Relaxed surfaces of La2Ru3Ge5 (Ibam)

Miller indices refer to the conventional cell with roughly a = 10.1 Å, b = 12.6 Å, c = 6.0 Å. A slab's termination, or an adsorbate's site, needn't be the most stable one. Unless it was free, the lattice is the bulk crystal's, which may come from another functional.

A (101) slab (20 Ge, 8 La and 12 Ru atoms), relaxed in RPBE:
40
Lattice="8.669 0 0 -0.6559 8.6442 0 0 0 24.989" pbc="T T F"
Ge 6.265 1.09 8.239
Ru 5.821 3.536 8.241
Ge 1.901 0.156 8.255
La 4.028 6.922 8.57
La 0.277 2.791 8.727
Ge 3.479 3.715 8.699
Ge 0.791 6.314 8.69
Ru 7.542 8.149 8.692
Ge 6.835 5.706 8.843
Ru 3.88 1.305 9.075
Ru 2.154 5.025 10.428
Ge 7.675 0.7 10.792
Ge 4.948 0.32 11.146
Ge 2.588 2.535 11.095
La 5.691 3.515 11.073
Ge -0.243 5.164 11.177
Ru 6.516 6.867 11.168
La 1.134 8.135 11.408
Ge 4.105 6.186 11.579
Ru 0.133 2.751 11.777
Ru 3.74 1.428 13.212
Ge 7.782 6.636 13.41
La 2.084 4.688 13.581
Ge 7.595 3.859 13.843
Ru 5.371 5.956 13.821
Ge 3.461 7.659 13.812
La 6.852 0.664 13.916
Ge 1.285 1.643 13.894
Ge 4.867 3.478 14.197
Ru 1.063 7.797 14.561
Ru -0.007 2.874 15.914
Ge 5.051 7.116 16.146
Ge 0.395 0.464 16.29
La 3.596 1.387 16.262
Ru 4.345 4.674 16.297
Ge 2.427 6.509 16.299
La 7.859 5.901 16.419
Ru 6.721 0.643 16.748
Ge 1.972 4.023 16.734
Ge 6.277 3.089 16.75

A (101) slab with CO added as an adsorbate (1 C, 20 Ge, 8 La, 1 O and 12 Ru atoms), relaxed in RPBE with the first 23 atoms held:
42
Lattice="8.669 0 0 -0.6559 8.6442 0 0 0 24.989" pbc="T T F"
Ge 1.901 0.156 7.005
Ge 6.265 1.09 6.989
Ru 5.821 3.536 6.991
La 4.028 6.922 7.32
Ge 3.479 3.715 7.449
Ge 0.791 6.314 7.44
Ru 7.542 8.149 7.442
La 0.277 2.791 7.477
Ge 6.835 5.706 7.593
Ru 3.88 1.305 7.825
Ru 2.154 5.025 9.178
Ge 7.675 0.7 9.542
Ge 2.588 2.535 9.845
La 5.691 3.515 9.823
Ge 4.948 0.32 9.896
Ge -0.243 5.164 9.927
Ru 6.516 6.867 9.918
La 1.134 8.135 10.158
Ge 4.105 6.186 10.329
Ru 0.133 2.751 10.527
Ru 3.74 1.428 11.962
Ge 7.782 6.636 12.16
La 2.084 4.688 12.331
La 6.847 0.666 12.545
Ge 1.28 1.644 12.647
Ge 7.597 3.849 12.608
Ru 5.37 5.976 12.573
Ge 3.455 7.668 12.567
Ge 4.872 3.473 12.958
Ru 1.048 7.798 13.321
Ru -0.036 2.855 14.702
Ge 5.084 7.13 14.866
Ge 0.335 0.461 14.992
Ru 4.354 4.694 15.049
Ge 2.46 6.521 15.028
La 3.595 1.381 15.064
La 7.902 5.936 15.185
Ge 1.971 4.035 15.464
Ge 6.29 3.174 15.555
Ru 6.642 0.711 15.734
C 5.591 0.45 17.255
O 4.998 0.269 18.258
